Relaxed point defects in PaTaO5 (C2/c)

Each is one defect in a periodic cell, named by the atoms that it adds and removes. Nearby atoms may have rearranged, and its site needn't be the most stable one. Unless it was free, the lattice is the bulk crystal's, which may come from another functional.

One interstitial H atom (HO50Pa10Ta10, charge +1), loosely relaxed in HSE06:
71
Lattice="-3.2757 6.5004 6.8916 4.4331 9.7507 -0.0003 -5.5905 6.5004 -6.8911" pbc="T T T"
O -1.995 10.286 -5.184
O -1.983 16.769 -5.164
Pa -2.016 12.768 -5.124
O -0.15 12.842 -4.354
O -4.582 9.616 -4.316
O -2.619 7.796 -3.679
O -2.614 14.313 -3.653
Ta -2.79 9.73 -3.458
Ta 1.639 12.981 -3.431
Ta -2.815 16.278 -3.431
O -3.009 5.181 -3.21
O -2.977 11.697 -3.223
O -2.991 18.215 -3.223
O -1.025 9.879 -2.579
O -5.444 13.133 -2.585
O -1.04 16.397 -2.555
Pa -3.596 19.872 -1.819
Pa -3.637 6.768 -1.708
O -3.629 9.23 -1.729
Pa 0.814 10.018 -1.722
O 0.794 12.473 -1.732
Pa -3.607 13.233 -1.743
O -3.636 15.713 -1.706
O -1.794 6.647 -0.863
O -6.244 9.907 -0.872
O 2.657 9.929 -0.872
O -1.789 13.142 -0.863
O -6.144 16.591 -0.871
O 0.243 1.953 -0.224
O 0.196 8.452 -0.231
O -4.25 11.685 -0.219
O 0.18 14.948 -0.218
O -3.966 18.187 -0.146
Ta -0.015 6.515 -0.009
Ta 4.42 9.741 0.007
Ta -4.427 9.753 -0.008
Ta -0.002 13 0.004
Ta -4.483 16.111 0.02
O -0.187 4.558 0.211
O -4.681 7.805 0.222
O -0.202 11.056 0.228
O -4.694 14.267 0.232
H -3.067 18.22 0.243
O -4.648 20.803 0.194
O 1.766 6.363 0.882
O -2.673 9.588 0.876
O -7.1 12.824 0.89
O 1.783 12.857 0.851
O -2.688 16.115 0.883
Pa -0.81 2.984 1.698
O -0.828 7.052 1.718
Pa -0.822 9.5 1.72
O -5.273 10.252 1.722
O -0.818 13.516 1.73
Pa -0.824 15.973 1.723
Pa -5.287 12.663 1.765
O -3.419 6.378 2.574
O 1.011 9.617 2.585
O -3.432 12.859 2.572
O -1.454 4.579 3.194
O -1.469 11.055 3.224
O -1.457 17.548 3.213
Ta -1.639 6.542 3.431
Ta -1.656 13.002 3.441
O -1.811 8.469 3.705
O -1.823 14.944 3.674
O -4.297 9.895 4.318
O 0.135 13.118 4.338
O -2.452 6.004 5.161
Pa -2.456 10.045 5.179
O -2.472 12.487 5.167

One interstitial H atom (HO50Pa10Ta10, charge -1), loosely relaxed in HSE06:
71
Lattice="-3.2757 6.5004 6.8916 4.4331 9.7507 -0.0003 -5.5905 6.5004 -6.8911" pbc="T T T"
O -1.954 10.253 -5.164
Pa -1.966 12.734 -5.161
O -1.943 16.838 -5.178
O -4.572 9.682 -4.32
O -0.126 12.838 -4.34
O -2.6 7.815 -3.696
O -2.563 14.297 -3.675
Ta -2.761 16.287 -3.506
Ta -2.753 9.749 -3.444
Ta 1.647 12.99 -3.424
O -2.968 5.19 -3.221
O -2.935 11.704 -3.209
O -2.994 18.164 -3.172
O -5.378 13.094 -2.752
O -0.984 16.384 -2.571
O -1.019 9.884 -2.546
Pa -3.59 13.279 -1.754
Pa -3.592 6.777 -1.728
O -3.613 9.223 -1.738
Pa 0.828 9.988 -1.672
O 0.835 12.507 -1.714
O -3.571 15.719 -1.725
Pa -3.626 19.763 -1.693
O -1.784 6.585 -0.875
O -6.2 9.873 -0.863
O 2.686 9.904 -0.858
O -1.763 13.127 -0.874
O -6.158 16.41 -0.876
O -4.275 11.724 -0.285
O 0.263 1.938 -0.231
O 0.229 8.431 -0.236
O 0.185 14.958 -0.226
O -4.236 18.203 -0.186
O -0.187 4.454 -0.016
Ta -4.434 9.759 -0.003
Ta -0.008 13.045 0.034
Ta -4.413 16.236 -0.03
Ta -0.068 6.425 0.169
O -0.129 11.073 0.216
O -4.621 14.302 0.206
O -4.639 20.814 0.231
O -4.571 7.823 0.262
O -2.65 9.767 0.839
O -7.078 12.818 0.9
O 1.808 12.916 0.882
O -2.628 16.106 0.874
O 1.714 6.346 0.951
O -1.11 7.384 1.576
Pa -0.793 3.088 1.719
Pa -0.816 9.576 1.708
O -5.258 10.284 1.705
Pa -5.236 12.71 1.71
O -0.823 13.516 1.732
Pa -0.808 15.979 1.743
H -0.41 5.472 1.906
O -3.383 6.254 2.548
O 1.047 9.59 2.577
O -3.409 12.853 2.557
O -1.441 17.541 3.226
Ta -1.53 6.424 3.273
O -1.467 11.061 3.262
O -1.576 4.43 3.386
Ta -1.678 13.016 3.553
O -1.786 8.386 3.725
O -1.832 14.961 3.68
O -4.273 9.838 4.236
O 0.123 13.123 4.314
O -2.396 6.035 5.146
Pa -2.424 9.955 5.118
O -2.47 12.576 5.224
Ta -3.216 6.516 6.817

One interstitial H atom (HO50Pa10Ta10, atomic moments summing to 1 μB), loosely relaxed in HSE06:
71
Lattice="-3.2757 6.5004 6.8916 4.4331 9.7507 -0.0003 -5.5905 6.5004 -6.8911" pbc="T T T"
Ta -1.166 16.231 -6.886
O -2.001 10.228 -5.177
O -1.983 16.754 -5.163
Pa -2.014 12.744 -5.136
O -4.585 9.604 -4.318
O -0.022 12.852 -4.348
O -2.619 7.783 -3.675
O -2.618 14.32 -3.617
Ta -2.794 9.727 -3.449
Ta 1.624 12.98 -3.444
Ta -2.816 16.259 -3.431
O -2.965 5.185 -3.197
O -3.016 11.659 -3.171
O -2.988 18.223 -3.223
O -1.018 9.891 -2.593
O -5.442 13.141 -2.61
O -1.048 16.403 -2.557
Pa -3.592 19.875 -1.821
Pa -3.64 6.77 -1.718
O -3.631 9.21 -1.72
Pa 0.816 10.021 -1.719
O 0.832 12.479 -1.705
Pa -3.607 13.24 -1.746
O -3.643 15.717 -1.705
O -1.844 6.677 -0.876
O -6.238 9.925 -0.867
O 2.652 9.924 -0.854
O -1.778 13.141 -0.867
O -6.144 16.6 -0.859
O 0.148 8.474 -0.257
O 0.242 1.952 -0.213
O -4.247 11.689 -0.23
O 0.175 14.951 -0.201
O -3.93 18.159 -0.171
Ta -0.012 6.514 -0.009
Ta -4.427 9.757 -0.004
Ta 0 13.007 0.004
Ta -4.488 16.103 0.024
O -4.629 20.805 0.137
O -0.241 4.556 0.201
O -4.706 7.817 0.247
O -0.209 11.061 0.227
O -4.703 14.254 0.216
H -3.038 18.187 0.216
O 1.658 6.409 0.837
O -2.662 9.592 0.857
O -7.102 12.814 0.902
O 1.769 12.845 0.884
O -2.691 16.09 0.899
Pa -0.812 2.975 1.699
O -0.881 7.07 1.695
Pa -0.823 9.498 1.709
O -5.205 10.271 1.74
O -0.816 13.522 1.734
Pa -0.829 15.972 1.741
Pa -5.283 12.666 1.773
O -3.417 12.879 2.54
O -3.424 6.355 2.583
O 1.009 9.623 2.575
O -1.444 4.581 3.194
O -1.462 11.061 3.21
O -1.41 17.531 3.249
Ta -1.635 6.552 3.42
Ta -1.655 12.998 3.442
O -1.805 8.473 3.696
O -1.822 14.943 3.686
O -4.247 9.896 4.327
O 0.13 13.113 4.343
O -2.517 12.485 5.136
O -2.444 6.025 5.153
Pa -2.461 10.045 5.185
